Relaxed surfaces of Ga2SnGeS6 (Fdd2)

Miller indices refer to the conventional cell with roughly a = 7.3 Å, b = 45.7 Å, c = 12.1 Å. A slab's termination, or an adsorbate's site, needn't be the most stable one. Unless it was free, the lattice is the bulk crystal's, which may come from another functional.

A (100) slab (24 Ga, 12 Ge, 72 S and 12 Sn atoms), relaxed in r2SCAN+rVV10 with the first 42 atoms held:
120
Lattice="11.6458 0 0 -5.8229 22.6348 0 0 0 24.5614" pbc="T T F"
S 6.633 3.129 10.255
S -2.102 14.447 10.723
Sn -1.076 7.894 11.098
Ga -2.624 16.588 11.193
S 0.946 5.909 11.288
S 7.126 6.525 11.349
S -2.004 11.12 11.332
Ga 0.061 14.287 11.331
S 3.717 20.859 11.262
Ge 2.24 0 11.385
Ge 8.187 0 11.385
S 3.519 1.796 11.37
Ga 5.884 8.348 11.439
S 3.819 11.515 11.438
S 1.303 16.11 11.42
S -2.304 20.839 11.4
S 9.54 1.776 11.508
S 6.769 16.726 11.482
Ga 3.199 6.047 11.577
Sn 4.747 14.741 11.671
S 3.721 8.188 12.046
S 0.81 19.506 12.515
Sn 7.659 3.423 12.89
Ga 0.287 17.364 12.984
S 6.731 0.198 13.124
S 4.215 4.793 13.141
S 9.68 5.408 13.08
S 6.629 13.093 13.053
Ga 2.972 19.666 13.123
Ga 2.972 2.969 13.23
S 0.607 9.522 13.162
Ge -0.671 11.317 13.177
Ge 5.276 11.317 13.177
S 0.607 13.113 13.191
S 4.215 17.842 13.212
S -4.915 22.437 13.229
S 6.629 9.542 13.3
S -1.965 17.227 13.273
Ga 0.287 5.27 13.369
Sn -3.987 19.211 13.463
S 0.81 3.129 13.838
S 3.721 14.447 14.307
S 3.941 14.307 6.605
S 1.976 7.536 6.786
S 2.057 20.26 7.161
Sn 4.333 8.608 7.36
S 3.563 2.092 7.564
S 6.882 5.814 7.607
S 0.89 16.479 7.571
Ga 2.968 15.921 7.71
S -1.993 21.048 7.749
S 9.135 1.153 7.795
S 7.272 16.023 7.763
S 3.49 10.924 7.931
S -1.776 11.562 7.882
Ga 5.735 14.474 7.855
Ga 0.424 8.244 8.026
Sn -1.287 14.212 8.135
Ge 2.846 0.217 8.192
Ge 2.122 22.037 8.196
Ga 8.943 5.899 8.262
S -1.78 7.951 8.267
S 10.195 4.332 9.079
S 6.509 19.542 9.105
Ga 6.231 17.351 9.298
Sn 2.178 3.362 9.435
S 6.342 13.005 9.405
S 3.96 16.95 9.403
S 1.036 0.25 9.489
Ga 8.729 2.666 9.497
S 3.879 5.393 9.469
S 6.28 9.446 9.461
Ge 4.962 11.235 9.522
S 0.837 13.068 9.533
S -1.712 17.847 9.506
Sn 1.155 18.317 9.457
Ga -2.969 19.721 9.46
Ge -0.54 11.276 9.605
Ga 6.182 5.284 9.7
S 0.845 9.494 9.868
S 0.741 22.373 9.87
S 3.652 11.055 14.692
S -2.066 20.811 14.694
Ga 3.271 16.601 14.862
S 3.749 1.751 15.028
Ge -3.452 22.593 14.957
Ge 2.05 22.552 15.04
S 1.2 6.53 15.055
Sn 4.067 7 15.104
Ga -0.058 8.404 15.101
S -1.875 11.568 15.073
Ga 5.818 13.984 15.064
Sn -0.733 14.679 15.126
S 0.968 16.711 15.093
S 3.368 20.763 15.1
S 9.253 1.688 15.157
S 6.872 5.633 15.158
Ga 9.142 6.034 15.263
S 9.42 8.225 15.456
S 7.284 15.65 15.483
Ga 6.031 17.216 16.299
S -4.692 19.269 16.295
Sn 1.624 2.895 16.426
Ge 5.033 10.719 16.366
Ge -0.065 11.534 16.369
Ga -2.488 19.561 16.535
S 0.579 22.241 16.63
S 1.135 0.244 16.68
Ga 8.646 3.156 16.706
S 10.183 4.706 16.798
S 0.918 9.731 16.813
S 6.223 12.47 16.767
Ga 5.88 4.604 16.851
S 3.802 5.161 16.99
S 0.651 13.41 16.997
S 3.971 17.131 16.954
Sn 1.422 19.925 17.201
S 4.968 8.943 17.401
S -0.936 18.853 17.775
S 6.853 2.989 17.956

A (011) slab (16 Ga, 8 Ge, 48 S and 8 Sn atoms), relaxed in r2SCAN+rVV10 with the first 24 atoms held:
80
Lattice="7.1667 0 0 0 23.3718 0 0 0 25.1904" pbc="T T F"
Ga 3.775 0.85 10.825
Ga 1.6 12.536 10.825
S 4.245 3.054 10.852
S 1.13 14.74 10.852
S 7.114 5.918 11.487
Sn 3.87 9.656 11.491
S 5.428 17.604 11.487
Sn 1.505 21.342 11.491
S 3.636 6.301 11.586
S 1.739 17.986 11.586
S 6.505 9.115 12.411
S 6.037 20.801 12.411
S 7.131 0.841 12.779
S 5.41 12.527 12.779
S 3.486 0.156 12.972
S 1.889 11.841 12.972
Ga 6.975 11.059 13.451
Ga 5.567 22.745 13.451
S 1.915 3.639 14.013
S 3.46 15.325 14.013
S 5.36 3.57 14.2
S 0.015 15.256 14.2
Ga 0.054 2.297 14.437
Ga 5.321 13.983 14.437
S 3.656 2.166 7.169
S 1.719 13.852 7.169
S 6.977 2.081 7.384
S 5.565 13.767 7.384
Ga 1.769 1.383 7.911
Ga 3.606 13.069 7.911
S 5.548 5.082 8.403
S 6.994 16.768 8.403
S 1.822 5.027 8.544
S 3.553 16.713 8.544
Ga 3.689 3.74 8.753
Ga 1.686 15.426 8.753
S 5.237 8.533 9.305
S 0.138 20.219 9.305
S 1.82 8.517 9.497
S 3.555 20.203 9.497
S 7.096 11.62 9.659
S 5.446 23.305 9.659
Sn 6.903 2.994 9.782
Sn 5.639 14.68 9.782
S 1.771 0.272 9.909
S 3.604 11.958 9.909
Ge 5.379 6.458 10.136
Ge 7.163 18.144 10.136
Ge 1.796 6.427 10.234
Ge 3.579 18.113 10.234
Ga 7.113 9.517 10.261
Ga 5.429 21.203 10.261
S 1.544 7.039 14.974
S 3.395 9.952 14.952
S 3.831 18.725 14.974
S 1.98 21.638 14.952
S 5.239 7.005 15.055
S 0.136 18.691 15.055
Sn 3.441 1.691 15.214
Sn 1.934 13.377 15.214
S 0.011 10.568 15.741
S 5.364 22.254 15.741
Ge 1.749 4.989 15.798
Ga 5.032 11.095 15.771
Ge 3.626 16.675 15.798
Ga 0.343 22.781 15.771
Ge 5.312 5.001 15.894
Ge 0.063 16.687 15.894
Ga 3.458 7.991 16.042
Ga 1.917 19.676 16.042
S 0.681 1.477 16.472
S 4.694 13.163 16.472
S 3.492 4.507 17.165
S 7.16 4.733 17.218
Sn 0.389 8.024 17.217
S 1.883 16.193 17.165
S 5.381 16.418 17.218
Sn 4.986 19.71 17.217
S 2.741 8.11 18.117
S 2.634 19.795 18.117

A (001) slab (16 Ga, 8 Ge, 48 S and 8 Sn atoms), relaxed in r2SCAN+rVV10 with the first 28 atoms held:
80
Lattice="7.1667 0 0 -3.5833 22.6348 0 0 0 26.4192" pbc="T T F"
Ga 0.192 6.047 11.068
Ga 3.391 16.588 11.068
Ga 1.845 2.969 11.294
Ga 1.738 19.666 11.294
Ge 3.583 0 11.902
Ge 0 0 12.026
Sn 5.088 3.423 12.431
Sn -1.505 19.211 12.431
S 3.548 6.525 12.963
S 0.035 16.11 12.963
S -0.097 5.909 13.32
S 3.68 16.726 13.32
S 5.322 0.198 13.358
S -1.739 22.437 13.358
S 2.453 3.129 13.456
S 5.498 9.542 13.46
S -1.915 13.093 13.46
S 1.13 19.506 13.456
S 1.777 9.522 13.659
S 1.806 13.113 13.659
Ga 1.984 5.27 13.979
Ga 1.6 17.364 13.979
Ga 3.637 8.348 14.205
Ga -0.054 14.287 14.205
Ge -1.792 11.317 14.813
Ge 1.792 11.317 14.937
Sn -0.287 7.894 15.342
Sn 3.87 14.741 15.342
S 0.038 6.406 7.255
S 3.545 16.229 7.255
S 3.366 6.414 7.463
S 0.218 16.221 7.463
S 1.918 9.552 7.754
S 1.665 13.083 7.754
S 5.334 9.523 7.877
S -1.751 13.112 7.877
Ga 5.309 5.838 8.155
Ga -1.726 16.797 8.155
Ga 0.04 8.336 8.384
Ga 3.544 14.299 8.384
Ge 1.792 11.317 9.118
Ge -1.792 11.317 9.158
Sn 3.277 7.931 9.534
Sn 0.306 14.703 9.534
S 1.863 4.854 10.184
S 1.72 17.781 10.184
S 5.352 5.198 10.351
S -1.769 17.437 10.351
S 3.557 11.182 10.533
S 0.026 11.453 10.533
S 3.717 1.783 10.58
S 0.501 8.193 10.598
S 3.083 14.442 10.598
S -0.134 20.852 10.58
S -0.024 1.811 10.77
S 3.607 20.824 10.77
S 5.584 4.621 15.804
S -2.001 18.014 15.804
S 1.758 5.351 16.328
Ga 3.885 5.868 16.25
S -0.054 11.179 16.275
S 3.637 11.456 16.275
Ga -0.302 16.767 16.25
S 1.826 17.284 16.328
S 4.244 8.06 16.403
S -0.66 14.575 16.403
S 0.23 1.77 16.535
S 3.353 20.865 16.535
S 3.712 1.769 16.61
S -0.129 20.866 16.61
Ga 5.489 2.959 17.331
Ga -1.906 19.676 17.331
Ge 0 0 17.86
Ge 3.583 0 17.888
Sn 1.39 3.228 18.485
Sn 2.194 19.407 18.485
S 1.761 0.126 19.286
S 6.203 3.561 19.323
S -2.62 19.074 19.323
S 1.822 22.508 19.286

A (111) slab (16 Ga, 8 Ge, 48 S and 8 Sn atoms), relaxed in r2SCAN+rVV10 with the first 39 atoms held:
80
Lattice="6.8371 0 0 -1.878 22.8396 0 0 0 28.5164" pbc="T T F"
S 1.531 15 11.646
S 4.95 15.496 11.713
Ge 2.583 20.958 11.682
Ga 5.378 4.156 12.154
S 2.365 7.664 12.294
S 5.833 9.634 12.445
S 6.069 6.261 12.565
S 2.235 11.211 12.56
Sn -0.091 12.87 12.591
S 0.226 2.806 12.779
S 3.308 3.895 13.062
Ge 1.148 9.343 13.13
Sn 3.327 17.3 13.189
Ga 6.052 0.902 13.256
S -1.183 18.908 13.598
S 2.415 20.459 13.904
Sn 1.487 5.742 14.217
S -1.054 22.399 14.281
S 3.681 14.014 14.351
S 0.263 15.731 14.583
Ge 4.566 20.559 14.642
Ga 2.577 12.13 14.678
S 4.528 0.84 14.914
Ga 3.837 2.979 15.075
S 4.001 7.238 15.302
S 0.819 8.847 15.328
S 0.416 12.206 15.309
Ga -0.842 17.461 15.396
S 4.017 10.793 15.807
S 1.767 2.99 16.02
S 5.522 4.115 16.035
S 3.835 17.22 15.985
Ge 2.921 8.926 16.219
Ga 0.217 14.238 16.263
Ga 3.636 15.008 16.367
Sn -0.054 0.903 16.644
S 0.598 18.451 16.839
S 4.237 20.455 16.893
Ga 4.511 5.825 16.999
S 1.939 19.485 7.514
Sn -0.669 18.552 7.666
S 4.372 0.007 7.871
S -1.053 21.133 7.855
S -0.14 14.898 8.289
S 3.331 16.429 8.542
Ge 1.006 21.267 8.494
Ga 5.74 13.084 9.019
S -0.019 8.007 9.225
Ga 2.329 18.182 9.401
S 0.37 11.474 9.46
S 3.657 12.761 9.513
S 1.673 1.404 9.624
Sn 4.049 1.45 9.758
S 5.338 3.556 9.833
S 1.858 5.051 9.96
Ge 5.904 9.786 10.167
Ga 3.304 14.889 10.206
S 0.172 18.092 10.158
Ga -0.125 15.851 10.325
Ga 0.809 3.222 10.485
S 3.769 19.338 10.76
S 0.63 21.257 10.763
Ga 0.717 6.736 10.907
S 5.621 0.032 11.197
S 0.885 21.695 17.37
S 5.29 14.154 17.713
S 1.917 14.511 17.716
Ge -0.571 19.987 17.934
Ga 2.607 3.169 18.185
S 6.054 6.91 18.33
Sn 3.869 12.011 18.311
S 2.678 8.751 18.405
S 4.517 1.895 18.538
S 2.884 5.37 18.58
Ga 2.819 0.509 18.759
S 5.939 10.49 18.881
Ge 4.825 8.671 19.197
S 1.183 1.849 19.424
Sn 4.97 5.561 20.354
S 4.445 7.876 21.204
